Relaxed structures: LaBiAl2O6

The amount of P in LaBiAl2O6 was varied, by putting it in place of one O atom (site 2 of 3) in cells of 60, 40 and 10 atoms. In each cell the atoms and the lattice relaxed.

LaBiAl2O6 (Imm2), relaxed in WC (GPAW):
{"group": "Imm2", "cell": {"a": 5.352, "b": 7.528, "c": 5.398}, "sites": [["Al", "4d", 0, 0.2496, 0.5027], ["Bi", "2b", 0, 0.5, 0.9763], ["La", "2a", 0, 0, 0.0013], ["O", "2a", 0, 0, 0.5608], ["O", "2b", 0, 0.5, 0.4488], ["O", "8e", 0.2447, 0.2836, 0.7614]]}

LaBiAl2O6 (Imm2), relaxed in r2SCAN+D3(BJ) (our DFT code):
{"group": "Imm2", "cell": {"a": 5.355, "b": 7.519, "c": 5.397}, "sites": [["Al", "4d", 0, 0.2469, 0.5014], ["Bi", "2b", 0, 0.5, 0.943], ["La", "2a", 0, 0, 0.9929], ["O", "2a", 0, 0, 0.5465], ["O", "2b", 0, 0.5, 0.4961], ["O", "8e", 0.2454, 0.273, 0.7642]]}

P substituting for O (site 2 of 3) in LaBiAl2O6 (Imm2), 2.78% P, spin-polarized, relaxed in r2SCAN (our DFT code):
60
Lattice="-3.8465 -7.6788 -3.8241 3.8498 -7.682 3.8273 -3.7825 3.8394 7.6513" pbc="T T T"
O -3.82 -6.211 -1.852
Bi -3.977 -7.715 -0.142
O -1.839 -9.856 0.033
O -1.831 -5.62 0.018
O -1.829 -2.083 0.013
La -3.892 -3.843 0.077
O -2.093 -7.665 1.805
Al -1.868 -9.582 1.916
Al -5.732 -5.769 1.907
Al -1.891 -5.766 1.898
Al -1.888 -1.929 1.886
O 0.019 -9.147 1.976
O 0.042 -5.966 1.981
O -3.792 -5.539 1.978
O -3.781 -2.171 1.994
O 0.045 -1.71 1.978
O -1.697 -3.847 2.054
O -1.677 -11.513 2.165
Bi -0.178 -7.651 3.72
Bi -3.926 -3.875 3.653
La -3.706 -0.003 3.737
La -3.815 -7.68 3.759
O -1.82 -5.975 3.847
O -5.629 -5.549 3.839
La -0.024 -3.841 3.792
O -5.635 -2.372 3.82
O -1.805 -1.7 3.825
O -1.788 1.668 3.836
O -1.802 -9.353 3.86
O 2.016 -5.49 3.858
O -2.013 -11.537 5.547
O -1.967 -3.825 5.526
O 1.774 -7.698 5.583
Al -5.704 -5.769 5.719
Al 1.985 -5.765 5.731
Al -5.686 -2.188 5.737
Al -1.874 -1.927 5.727
Al -1.864 -9.605 5.757
O -3.737 -9.329 5.798
O -3.738 -6.017 5.79
Al -1.856 -5.743 5.75
O 0.089 -5.514 5.804
O 0.076 -2.136 5.786
O -3.753 -1.78 5.798
O -3.758 1.756 5.8
O -1.605 -7.673 5.939
O -1.717 -0.008 5.921
O -5.453 -3.952 5.968
Bi -4.051 -7.673 7.362
Bi -0.041 -3.812 7.429
Bi -3.987 -0.009 7.426
O -1.784 -5.307 7.637
La -3.779 3.793 7.633
La -3.759 -3.79 7.652
O -1.78 -2.127 7.66
P -2.191 -7.681 9.211
O -1.958 0.002 9.443
Al -1.858 -1.915 9.542
Al -1.845 -5.489 9.555
O -1.608 -3.73 9.791

P substituting for O (site 2 of 3) in LaBiAl2O6 (Imm2), 2.78% P, spin-polarized, relaxed in r2SCAN+D3(BJ) (our DFT code):
60
Lattice="-3.8302 -7.6547 -3.8078 3.833 -7.6575 3.8106 -3.7694 3.8273 7.6218" pbc="T T T"
O -3.806 -6.189 -1.841
Bi -3.948 -7.689 -0.122
O -1.833 -9.824 0.031
O -1.825 -5.6 0.017
O -1.822 -2.078 0.012
La -3.869 -3.831 0.077
O -2.094 -7.642 1.784
Al -1.86 -9.551 1.91
Al -5.708 -5.748 1.901
Al -1.883 -5.749 1.892
Al -1.88 -1.921 1.881
O 0.018 -9.121 1.971
O 0.04 -5.944 1.971
O -3.78 -5.525 1.967
O -1.695 -3.835 2.045
O -3.768 -2.161 1.983
O 0.043 -1.707 1.969
O -1.677 -11.476 2.152
La -3.798 -7.656 3.748
Bi -0.163 -7.628 3.723
Bi -3.893 -3.861 3.653
La -3.693 -0.003 3.73
O -1.801 -9.326 3.843
O -1.818 -5.955 3.829
O -5.609 -5.535 3.823
O 2.006 -5.473 3.839
La -0.021 -3.828 3.78
O -5.611 -2.362 3.804
O -1.802 -1.698 3.808
O -1.787 1.667 3.82
O -2.02 -11.499 5.516
O 1.756 -7.672 5.548
O -1.975 -3.815 5.496
Al -1.857 -9.576 5.735
Al -5.683 -5.752 5.697
Al -1.849 -5.724 5.728
Al 1.976 -5.749 5.709
Al -5.664 -2.178 5.716
Al -1.866 -1.922 5.705
O -3.727 -9.3 5.776
O -3.727 -5.996 5.767
O 0.085 -5.498 5.776
O 0.071 -2.128 5.759
O -3.741 -1.773 5.775
O -3.746 1.75 5.778
O -1.605 -7.649 5.91
O -5.435 -3.939 5.944
O -1.712 -0.007 5.893
Bi -4.031 -7.648 7.34
Bi -0.026 -3.801 7.415
Bi -3.956 -0.009 7.414
O -1.777 -5.294 7.606
La -3.744 -3.779 7.625
O -1.776 -2.117 7.628
La -3.762 3.782 7.607
P -2.188 -7.657 9.172
O -1.963 0.002 9.396
Al -1.839 -5.475 9.519
Al -1.854 -1.907 9.504
O -1.607 -3.718 9.75

P substituting for O (site 2 of 3) in LaBiAl2O6 (Imm2), 4.17% P, spin-polarized, relaxed in r2SCAN (our DFT code):
{"group": "Fmm2", "cell": {"a": 10.819, "b": 15.517, "c": 10.866}, "sites": [["Al", "8c", 0, 0.1258, 0.0012], ["Al", "8c", 0, 0.1415, 0.5033], ["Al", "16e", 0.2496, 0.1267, 0.752], ["Bi", "4a", 0, 0, 0.2173], ["Bi", "4a", 0, 0, 0.7256], ["Bi", "8b", 0.25, 0.25, 0.4831], ["La", "8c", 0, 0.2473, 0.7522], ["La", "8d", 0.241, 0, 0.999], ["O", "4a", 0, 0, 0.9843], ["O", "8b", 0.25, 0.25, 0.2268], ["O", "8c", 0, 0.2439, 0.0327], ["O", "8d", 0.2454, 0, 0.7789], ["O", "16e", 0.1219, 0.1142, 0.6337], ["O", "16e", 0.122, 0.1075, 0.1335], ["O", "16e", 0.1285, 0.1399, 0.8846], ["O", "16e", 0.129, 0.1531, 0.3806], ["P", "4a", 0, 0, 0.4571]]}

P substituting for O (site 2 of 3) in LaBiAl2O6 (Imm2), 4.17% P, spin-polarized, relaxed in PBEsol (our DFT code):
{"group": "Fmm2", "cell": {"a": 10.773, "b": 15.513, "c": 10.808}, "sites": [["Al", "8c", 0, 0.1252, 0.4989], ["Al", "8c", 0, 0.1414, 0.9965], ["Al", "16e", 0.2498, 0.1267, 0.7473], ["Bi", "4a", 0, 0, 0.2804], ["Bi", "4a", 0, 0, 0.7714], ["Bi", "8b", 0.25, 0.25, 0.0118], ["La", "8c", 0, 0.2467, 0.7462], ["La", "8d", 0.2412, 0, 0.4996], ["O", "4a", 0, 0, 0.5209], ["O", "8b", 0.25, 0.25, 0.2775], ["O", "8c", 0, 0.2437, 0.466], ["O", "8d", 0.2446, 0, 0.7202], ["O", "16e", 0.1224, 0.114, 0.8673], ["O", "16e", 0.1225, 0.1068, 0.3676], ["O", "16e", 0.1284, 0.1404, 0.6162], ["O", "16e", 0.1286, 0.1535, 0.1202], ["P", "4a", 0, 0, 0.0431]]}

P substituting for O (site 2 of 3) in LaBiAl2O6 (Imm2), 4.17% P, spin-polarized, relaxed in r2SCAN+D3(BJ) (our DFT code):
{"group": "Fmm2", "cell": {"a": 10.778, "b": 15.465, "c": 10.819}, "sites": [["Al", "8c", 0, 0.1256, 0.0018], ["Al", "8c", 0, 0.1414, 0.4995], ["Al", "16e", 0.2497, 0.1267, 0.2506], ["Bi", "4a", 0, 0, 0.2757], ["Bi", "4a", 0, 0, 0.7849], ["Bi", "8b", 0.25, 0.25, 0.018], ["La", "8c", 0, 0.2474, 0.2504], ["La", "8d", 0.2414, 0, 0.0034], ["O", "4a", 0, 0, 0.0197], ["O", "8b", 0.25, 0.25, 0.2771], ["O", "8c", 0, 0.2439, 0.9707], ["O", "8d", 0.2456, 0, 0.2246], ["O", "16e", 0.122, 0.1077, 0.8696], ["O", "16e", 0.122, 0.1143, 0.3695], ["O", "16e", 0.1285, 0.1397, 0.1186], ["O", "16e", 0.1291, 0.1529, 0.6223], ["P", "4a", 0, 0, 0.5459]]}

P substituting for O (site 2 of 3) in LaBiAl2O6 (Imm2), 4.17% P, spin-polarized, relaxed in HSE06 (our DFT code):
{"group": "Fmm2", "cell": {"a": 10.795, "b": 15.472, "c": 10.858}, "sites": [["Al", "8c", 0, 0.1259, 0.4986], ["Al", "8c", 0, 0.1417, 0.0005], ["Al", "16e", 0.2497, 0.1265, 0.2489], ["Bi", "4a", 0, 0, 0.2212], ["Bi", "4a", 0, 0, 0.7133], ["Bi", "8b", 0.25, 0.25, 0.4773], ["La", "8c", 0, 0.2471, 0.2493], ["La", "8d", 0.2406, 0, 0.4961], ["O", "4a", 0, 0, 0.4824], ["O", "8b", 0.25, 0.25, 0.2256], ["O", "8c", 0, 0.2439, 0.5311], ["O", "8d", 0.2451, 0, 0.2772], ["O", "16e", 0.1218, 0.1133, 0.1308], ["O", "16e", 0.1221, 0.1067, 0.6306], ["O", "16e", 0.1285, 0.1403, 0.3819], ["O", "16e", 0.1286, 0.1536, 0.8776], ["P", "4a", 0, 0, 0.9531]]}

P substituting for O (site 2 of 3) in LaBiAl2O6 (Imm2), 16.7% P, spin-polarized, relaxed in r2SCAN (our DFT code):
10
Lattice="-0.042 4.1965 3.8868 3.8865 -4.1965 -0.0648 0.042 4.1965 -3.8868" pbc="T T T"
Al 2.016 2.321 -1.947
O 0.093 2.484 -1.842
O 0.093 5.908 -1.842
Bi 3.574 0 -0.398
O 2.068 -1.712 0.016
O 2.068 1.712 0.016
La 0.09 0 0.066
P 1.523 4.196 1.491
Al 1.974 1.876 1.94
O 2.196 0 2.161

P substituting for O (site 2 of 3) in LaBiAl2O6 (Imm2), 16.7% P, spin-polarized, relaxed in PBEsol (our DFT code):
10
Lattice="-0.0319 4.1934 3.8668 3.8665 -4.1934 -0.0546 0.0319 4.1934 -3.8668" pbc="T T T"
Al 2.013 2.318 -1.92
O 0.084 2.462 -1.853
O 0.084 5.924 -1.853
Bi 3.552 0 -0.39
O 2.037 -1.731 0.017
O 2.037 1.731 0.017
La 0.098 0 0.075
P 1.532 4.193 1.5
Al 1.981 1.875 1.947
O 2.197 0 2.162

P substituting for O (site 2 of 3) in LaBiAl2O6 (Imm2), 16.7% P, spin-polarized, relaxed in WC (GPAW):
10
Lattice="-0.0336 4.1983 3.8756 3.8754 -4.1983 -0.0563 0.0336 4.1983 -3.8756" pbc="T T T"
Al 2.017 2.318 -1.926
O 0.084 2.475 -1.853
O 0.084 5.921 -1.853
Bi 3.56 0 -0.392
O 2.045 -1.723 0.016
O 2.045 1.723 0.016
La 0.097 0 0.074
P 1.528 4.198 1.497
Al 1.983 1.88 1.949
O 2.205 0 2.169

P substituting for O (site 2 of 3) in LaBiAl2O6 (Imm2), 16.7% P, spin-polarized, relaxed in r2SCAN+D3(BJ) (our DFT code):
10
Lattice="-0.042 4.1827 3.8685 3.8682 -4.1827 -0.0647 0.042 4.1827 -3.8685" pbc="T T T"
Al 2.01 2.31 -1.934
O 0.09 2.469 -1.833
O 0.09 5.896 -1.833
Bi 3.559 0 -0.395
O 2.058 -1.714 0.013
O 2.058 1.714 0.013
La 0.091 0 0.067
P 1.515 4.183 1.484
Al 1.968 1.873 1.934
O 2.18 0 2.145
